Relaxed point defects in Ga7AlP8 (F-43m)

Each is one defect in a periodic cell, named by the atoms that it adds and removes. Nearby atoms may have rearranged, and its site needn't be the most stable one. Unless it was free, the lattice is the bulk crystal's, which may come from another functional.

Mn in place of one Al atom (Al3Ga28MnP32, charge +4, atomic moments summing to 3.6 μB), relaxed in r2SCAN:
64
Lattice="0 10.912 0 -10.912 0 0 0 0 10.912" pbc="T T T"
Al -0.002 5.462 0.001
Ga -2.719 8.188 0.008
Al -5.447 10.905 0.001
P -6.83 1.363 1.358
P -1.369 1.351 1.365
P -9.544 4.078 1.358
P -4.093 4.079 1.356
P -6.826 6.815 1.355
P -1.388 6.809 1.386
P -9.556 9.539 1.366
P -4.097 9.52 1.384
Ga -8.185 0.014 2.711
Ga -10.894 2.722 2.71
Ga -5.429 2.712 2.702
Ga -2.73 5.421 2.732
Ga -8.196 5.482 2.701
Ga -5.485 8.178 2.732
Ga -0.008 8.187 2.719
Ga -2.72 10.898 2.718
P -9.548 1.36 4.094
P -4.085 1.356 4.083
P -6.795 4.115 4.077
P -1.353 4.077 4.09
P -9.552 6.822 4.085
P -1.386 9.521 4.095
P -6.829 9.556 4.089
P -4.149 6.758 4.16
Ga -5.439 0.008 5.437
Ga -2.7 2.712 5.426
Ga -10.901 5.467 5.438
Ga -8.196 8.21 5.424
Al -0.004 10.903 5.447
Ga -8.176 2.73 5.452
Mn -5.489 5.423 5.488
Ga -2.725 8.183 5.491
P -6.812 1.365 6.81
P -1.359 1.365 6.829
P -9.542 4.094 6.809
P -4.075 4.119 6.79
P -6.793 6.835 6.79
P -1.352 6.815 6.828
P -9.543 9.548 6.831
P -4.093 9.557 6.828
Ga -8.171 0.015 8.173
Ga -2.712 0.014 8.184
Ga -10.894 2.737 8.173
Ga -5.455 2.733 8.173
Ga -8.175 5.451 8.174
Ga -2.702 5.485 8.196
Ga -10.896 8.197 8.184
Ga -5.424 8.207 8.194
P -9.546 1.362 9.542
P -4.095 1.362 9.543
P -6.813 4.093 9.541
P -1.362 4.079 9.542
P -9.545 6.815 9.542
P -6.829 9.546 9.542
P -4.088 6.822 9.554
P -1.366 9.544 9.558
Ga -10.899 0.008 10.903
Ga -8.174 2.734 10.893
Ga -2.715 2.726 10.894
Ga -5.44 5.467 10.901
Ga -8.182 8.194 10.895

Mn in place of one Al atom (Al3Ga28MnP32, charge +2, atomic moments summing to 2.3 μB), loosely relaxed in r2SCAN:
64
Lattice="0 10.912 0 -10.912 0 0 0 0 10.912" pbc="T T T"
Al -0.004 5.466 0.004
Ga -2.723 8.185 0.011
Al -5.443 10.905 0.004
P -6.829 1.367 1.355
P -1.364 1.353 1.362
P -9.54 4.079 1.354
P -4.09 4.087 1.353
P -6.82 6.818 1.354
P -1.382 6.813 1.381
P -9.554 9.542 1.364
P -4.094 9.527 1.38
Ga -8.187 0.008 2.714
Ga -10.9 2.72 2.713
Ga -5.422 2.711 2.701
Ga -2.733 5.417 2.733
Ga -8.197 5.487 2.701
Ga -5.49 8.176 2.732
Ga -0.012 8.184 2.723
Ga -2.722 10.897 2.722
P -9.543 1.366 4.085
P -4.087 1.357 4.086
P -6.789 4.12 4.082
P -1.353 4.087 4.088
P -9.551 6.82 4.088
P -1.38 9.528 4.094
P -6.82 9.556 4.087
P -4.166 6.742 4.17
Ga -5.449 0.003 5.449
Ga -2.702 2.712 5.42
Ga -10.905 5.458 5.45
Ga -8.196 8.208 5.419
Al -0.004 10.905 5.442
Ga -8.183 2.724 5.465
Mn -5.493 5.418 5.488
Ga -2.731 8.178 5.491
P -6.806 1.371 6.805
P -1.356 1.368 6.828
P -9.536 4.101 6.805
P -4.083 4.125 6.784
P -6.784 6.828 6.785
P -1.354 6.819 6.821
P -9.54 9.553 6.828
P -4.088 9.557 6.821
Ga -8.173 0.016 8.173
Ga -2.715 0.009 8.187
Ga -10.892 2.734 8.173
Ga -5.467 2.727 8.18
Ga -8.181 5.443 8.18
Ga -2.702 5.488 8.197
Ga -10.9 8.193 8.186
Ga -5.42 8.209 8.196
P -9.544 1.363 9.542
P -4.088 1.367 9.54
P -6.807 4.102 9.535
P -1.355 4.08 9.54
P -9.541 6.82 9.541
P -6.828 9.553 9.54
P -4.088 6.821 9.551
P -1.365 9.543 9.553
Ga -10.904 0.002 10.903
Ga -8.174 2.733 10.891
Ga -2.715 2.721 10.9
Ga -5.45 5.457 10.905
Ga -8.186 8.192 10.901

Mn in place of one Al atom (Al3Ga28MnP32, atomic moments summing to 3.7 μB), loosely relaxed in r2SCAN:
64
Lattice="0 10.912 0 -10.912 0 0 0 0 10.912" pbc="T T T"
Al -0.004 5.459 0.005
Al -5.45 10.904 0.006
P -6.81 1.382 1.368
P -1.357 1.368 1.355
P -9.528 4.098 1.369
P -4.082 4.102 1.364
P -6.805 6.824 1.364
P -1.366 6.822 1.354
P -4.086 9.54 1.354
P -9.539 9.552 1.355
Ga -8.175 0.01 2.72
Ga -10.899 2.732 2.721
Ga -5.424 2.745 2.748
Ga -8.164 5.485 2.749
Ga -2.724 5.476 2.739
Ga -5.433 8.184 2.739
Ga 0.001 8.189 2.709
Ga -2.718 10.907 2.709
P -4.076 1.349 4.089
P -9.553 1.355 4.086
P -6.826 4.082 4.123
P -1.358 4.086 4.084
P -9.559 6.832 4.091
P -4.096 6.812 4.1
P -6.822 9.55 4.084
P -1.357 9.55 4.074
Ga -10.909 5.45 5.449
Ga -2.72 8.186 5.433
Ga -5.457 10.91 5.449
Al -0.004 10.905 5.45
Ga -8.195 2.712 5.463
Ga -2.696 2.704 5.453
Mn -5.458 5.452 5.485
Ga -8.205 8.214 5.456
P -1.348 1.348 6.827
P -6.818 1.355 6.821
P -4.084 4.042 6.789
P -9.552 4.09 6.822
P -6.866 6.827 6.79
P -1.364 6.817 6.808
P -4.089 9.543 6.808
P -9.562 9.562 6.828
Ga -8.184 0.004 8.186
Ga -10.905 2.724 8.185
Ga -5.438 2.716 8.176
Ga -8.191 5.471 8.177
Ga -2.735 5.451 8.156
Ga -5.457 8.175 8.156
Ga 0 8.18 8.183
Ga -2.727 10.909 8.182
P -6.81 4.098 9.526
P -1.367 4.086 9.54
P -4.1 6.808 9.527
P -6.822 9.542 9.54
P -1.363 9.544 9.545
P -4.091 1.349 9.556
P -9.538 1.37 9.558
P -9.558 6.817 9.557
Ga -10.906 0.002 10.906
Ga -8.163 2.747 10.904
Ga -2.73 2.728 10.908
Ga -5.455 5.452 10.906
Ga -8.179 8.178 10.908
Ga -2.73 8.178 10.896

Mn in place of one Al atom (Al3Ga28MnP32, charge -2, atomic moments summing to 3.9 μB), loosely relaxed in r2SCAN:
64
Lattice="0 10.912 0 -10.912 0 0 0 0 10.912" pbc="T T T"
Ga -2.726 2.728 -0.001
Ga -8.179 8.18 -0.001
P -6.817 1.363 1.339
P -9.545 4.091 1.338
P -1.361 1.359 1.365
P -4.092 4.085 1.366
P -6.823 6.814 1.367
P -1.36 6.82 1.354
P -9.548 9.546 1.364
P -4.088 9.547 1.354
Ga -8.177 0.008 2.72
Ga -10.9 2.731 2.72
Ga -5.493 2.739 2.748
Ga -8.17 5.414 2.748
Ga -2.742 5.477 2.736
Ga -10.909 8.174 2.732
Ga -5.433 8.167 2.737
Ga -2.734 10.91 2.732
P -9.547 1.362 4.09
P -4.087 1.371 4.095
P -6.798 4.11 4.112
P -1.36 4.089 4.085
P -9.538 6.82 4.095
P -4.089 6.821 4.092
P -6.819 9.549 4.086
P -1.357 9.551 4.089
Ga -8.163 2.748 5.425
Ga -10.91 5.456 5.45
Ga -2.738 8.17 5.428
Al -10.909 10.91 5.448
Ga -5.451 10.911 5.45
Ga -2.732 2.738 5.469
Mn -5.445 5.465 5.468
Ga -8.171 8.175 5.469
P -6.814 1.368 6.813
P -1.352 1.36 6.814
P -9.542 4.095 6.815
P -4.092 4.082 6.799
P -6.826 6.818 6.801
P -1.368 6.816 6.818
P -4.091 9.541 6.818
P -9.548 9.555 6.815
Ga -8.175 0.003 8.179
Ga -2.731 -0.001 8.178
Ga -10.905 2.733 8.18
Ga -5.418 2.735 8.168
Ga -2.746 5.421 8.171
Ga -8.173 5.49 8.168
Ga -10.909 8.176 8.177
Ga -5.486 8.164 8.171
P -9.542 1.365 9.545
P -6.809 4.099 9.532
P -4.09 6.818 9.546
P -1.36 9.547 9.542
P -4.087 1.352 9.562
P -1.356 4.091 9.553
P -9.556 6.821 9.562
P -6.817 9.552 9.553
Ga -10.908 -0.001 10.905
Ga -8.171 2.736 10.888
Ga -5.453 5.454 10.911
Al -0.005 5.453 10.908
Ga -2.729 8.179 10.898
Al -5.455 10.903 10.909

Mn in place of one Al atom (Al3Ga28MnP32, charge -4, atomic moments summing to 3.1 μB), relaxed in r2SCAN:
64
Lattice="0 10.912 0 -10.912 0 0 0 0 10.912" pbc="T T T"
Ga -2.731 2.726 0.002
Ga -5.451 5.455 0
Ga -8.18 8.177 0.003
Ga -0.006 10.9 0.004
P -6.812 1.364 1.347
P -9.545 4.097 1.349
P -1.344 6.813 1.343
P -4.095 9.562 1.342
P -1.366 1.363 1.366
P -4.089 4.092 1.368
P -6.813 6.819 1.367
P -9.541 9.544 1.367
Ga -0.001 2.725 2.73
Ga -2.734 5.476 2.732
Ga -10.91 8.167 2.741
Ga -5.431 8.174 2.734
Ga -8.18 10.908 2.731
Ga -2.742 10.907 2.742
Ga -5.491 2.739 2.753
Ga -8.17 5.42 2.753
P -9.555 1.354 4.087
P -4.086 1.379 4.086
P -6.808 4.102 4.11
P -1.368 4.091 4.087
P -9.533 6.82 4.088
P -4.058 6.848 4.058
P -6.815 9.54 4.088
P -1.344 9.562 4.097
Ga -8.165 2.742 5.428
Mn -5.422 5.49 5.421
Ga 0 5.454 5.449
Ga -2.735 8.174 5.432
Ga -5.451 10.91 5.448
Al -10.909 0 5.457
Ga -2.753 2.739 5.489
Ga -8.171 8.155 5.488
P -6.809 1.371 6.81
P -1.348 1.364 6.811
P -9.536 4.096 6.81
P -4.109 4.102 6.807
P -6.81 6.8 6.809
P -1.366 6.819 6.812
P -4.091 9.542 6.814
P -9.547 9.56 6.81
Ga -8.184 0.004 8.184
Ga -10.902 2.724 8.185
Ga -5.429 2.742 8.165
Ga -2.752 5.42 8.17
Ga -8.168 5.479 8.167
Ga -5.489 8.156 8.17
Ga -0.002 8.176 8.179
Ga -2.732 10.908 8.178
P -9.548 1.358 9.546
P -6.811 4.096 9.535
P -1.35 4.098 9.546
P -4.089 6.819 9.532
P -1.367 9.543 9.539
P -6.809 9.559 9.546
P -4.088 1.354 9.555
P -9.554 6.822 9.556
Al -5.457 0 10.909
Ga -8.187 2.723 10.9
Al -10.908 5.451 10.908
Ga -2.742 8.165 10.908

Mn in place of one Al atom (Al3Ga28MnP32, charge -3, atomic moments summing to 3.5 μB), relaxed in r2SCAN:
64
Lattice="0 10.912 0 -10.912 0 0 0 0 10.912" pbc="T T T"
P -6.813 1.356 1.342
P -9.551 4.095 1.343
P -1.351 6.82 1.35
P -4.088 9.558 1.35
P -1.361 1.366 1.361
P -4.096 4.093 1.372
P -6.813 6.814 1.371
P -9.538 9.545 1.363
Ga -8.173 0 2.734
Ga -2.738 0.005 2.737
Ga -10.909 2.735 2.733
Ga -8.177 5.421 2.75
Ga -2.738 5.483 2.738
Ga -10.903 8.17 2.738
Ga -5.421 8.167 2.739
Ga -5.491 2.731 2.751
P -9.557 1.352 4.081
P -4.092 1.371 4.092
P -6.812 4.098 4.093
P -1.372 4.094 4.097
P -9.536 6.818 4.094
P -4.079 6.826 4.079
P -6.812 9.535 4.095
P -1.349 9.559 4.086
Al -10.91 -0.001 5.448
Ga -8.171 2.739 5.41
Mn -5.452 5.457 5.449
Ga -2.738 8.168 5.419
Ga -5.453 0.001 5.453
Ga -2.752 2.732 5.491
Ga -10.906 5.455 5.453
Ga -8.175 8.16 5.491
P -6.813 1.379 6.812
P -1.343 1.357 6.811
P -9.53 4.096 6.813
P -4.094 4.1 6.812
P -6.81 6.815 6.811
P -1.371 6.813 6.812
P -4.094 9.534 6.811
P -9.553 9.567 6.81
Ga -8.179 0.009 8.178
Ga -2.736 0.001 8.171
Ga -10.898 2.728 8.179
Ga -5.411 2.739 8.168
Ga -2.749 5.421 8.177
Ga -8.17 5.5 8.168
Ga -10.906 8.173 8.172
Ga -5.491 8.162 8.176
P -9.544 1.362 9.545
P -6.813 4.097 9.527
P -4.094 6.817 9.535
P -1.365 9.543 9.536
P -4.083 1.353 9.556
P -1.343 4.095 9.551
P -9.558 6.823 9.557
P -6.813 9.567 9.554
Al -5.449 0 10.909
Ga -8.178 2.729 10.897
Ga -2.733 2.734 10.908
Al -10.911 5.456 10.91
Ga -5.453 5.455 10.907
Ga -8.174 8.172 10.906
Ga -2.739 8.169 10.903
Ga -10.911 10.905 10.908

Mn in place of one Al atom (Al3Ga28MnP32, charge -1, atomic moments summing to 4.3 μB), relaxed in r2SCAN:
64
Lattice="0 10.912 0 -10.912 0 0 0 0 10.912" pbc="T T T"
Al -0.006 5.454 0.004
Al -5.453 10.903 0.004
P -6.821 1.356 1.35
P -9.552 4.088 1.35
P -1.36 1.361 1.363
P -4.087 4.089 1.361
P -6.819 6.819 1.362
P -1.361 6.821 1.359
P -9.547 9.546 1.36
P -4.088 9.547 1.361
Ga -8.181 0.001 2.725
Ga -2.727 0 2.726
Ga -10.905 2.727 2.726
Ga -5.471 2.729 2.721
Ga -8.178 5.436 2.723
Ga -2.734 5.476 2.733
Ga -10.908 8.181 2.726
Ga -5.435 8.175 2.734
P -9.559 1.348 4.092
P -4.089 1.368 4.089
P -6.832 4.074 4.062
P -1.362 4.09 4.087
P -9.54 6.819 4.088
P -4.081 6.828 4.081
P -6.821 9.545 4.089
P -1.361 9.548 4.087
Ga -8.176 2.733 5.423
Ga -2.734 8.175 5.434
Ga -5.452 -0.001 5.451
Ga -2.722 2.73 5.47
Mn -5.461 5.446 5.461
Ga -10.907 5.456 5.451
Ga -8.179 8.184 5.472
Al -0.006 10.904 5.453
P -6.814 1.373 6.811
P -1.352 1.357 6.821
P -9.536 4.094 6.814
P -4.062 4.074 6.833
P -6.832 6.845 6.832
P -1.361 6.82 6.817
P -4.088 9.547 6.819
P -9.552 9.559 6.82
Ga -8.173 0.009 8.172
Ga -2.725 0.001 8.183
Ga -10.9 2.734 8.174
Ga -5.426 2.733 8.175
Ga -2.722 5.438 8.176
Ga -8.176 5.486 8.174
Ga -10.905 8.181 8.18
Ga -5.471 8.185 8.178
P -9.542 1.365 9.542
P -6.815 4.097 9.535
P -4.09 6.818 9.54
P -1.36 9.544 9.546
P -4.093 1.35 9.557
P -1.353 4.087 9.55
P -9.559 6.815 9.56
P -6.821 9.558 9.551
Ga -10.907 0.002 10.905
Ga -8.174 2.735 10.9
Ga -2.725 2.725 10.906
Ga -5.452 5.456 10.908
Ga -8.181 8.182 10.906
Ga -2.728 8.181 10.907

Mn in place of one Al atom (Al3Ga28MnP32, charge +1, atomic moments summing to 3 μB), loosely relaxed in r2SCAN:
64
Lattice="0 10.912 0 -10.912 0 0 0 0 10.912" pbc="T T T"
Ga -8.185 2.723 0.002
Al -0.002 5.463 0.002
Al -5.444 10.906 0.002
P -6.818 1.372 1.372
P -1.357 1.371 1.356
P -9.536 4.089 1.372
P -4.084 4.102 1.361
P -6.806 6.823 1.36
P -1.357 6.832 1.357
P -9.536 9.551 1.356
P -4.076 9.551 1.357
Ga -8.179 0.004 2.727
Ga -2.713 0.004 2.713
Ga -10.904 2.728 2.727
Ga -5.423 2.741 2.729
Ga -8.17 5.487 2.728
Ga -2.717 5.473 2.716
Ga -10.904 8.196 2.713
Ga -5.436 8.19 2.717
P -9.549 1.359 4.091
P -4.091 1.354 4.089
P -6.816 4.095 4.138
P -1.362 4.102 4.083
P -9.556 6.817 4.09
P -4.109 6.799 4.108
P -6.806 9.545 4.084
P -1.358 9.55 4.076
Ga -2.732 2.741 5.421
Ga -8.169 8.177 5.421
Ga -2.718 8.189 5.436
Al -0.003 10.906 5.444
Ga -5.457 0 5.457
Ga -8.196 2.712 5.473
Ga -10.907 5.449 5.457
Mn -5.457 5.452 5.456
P -6.824 1.35 6.823
P -1.374 1.373 6.816
P -9.557 4.083 6.823
P -4.141 4.096 6.817
P -6.814 6.768 6.815
P -1.361 6.823 6.805
P -9.536 9.535 6.817
P -4.085 9.545 6.805
Ga -2.727 0.004 8.178
Ga -5.474 2.711 8.196
Ga -0.003 2.723 8.184
Ga -8.196 5.434 8.196
Ga -2.729 5.488 8.17
Ga -10.904 8.181 8.178
Ga -5.421 8.178 8.17
Ga -8.184 10.905 8.184
P -9.549 1.358 9.548
P -4.091 1.359 9.548
P -1.373 4.09 9.536
P -9.549 6.816 9.548
P -6.818 9.535 9.536
P -1.357 9.551 9.535
P -6.824 4.083 9.557
P -4.09 6.818 9.556
Ga -10.908 0 10.907
Ga -2.727 2.729 10.904
Ga -5.458 5.45 10.907
Ga -8.179 8.181 10.904
Ga -2.712 8.196 10.904
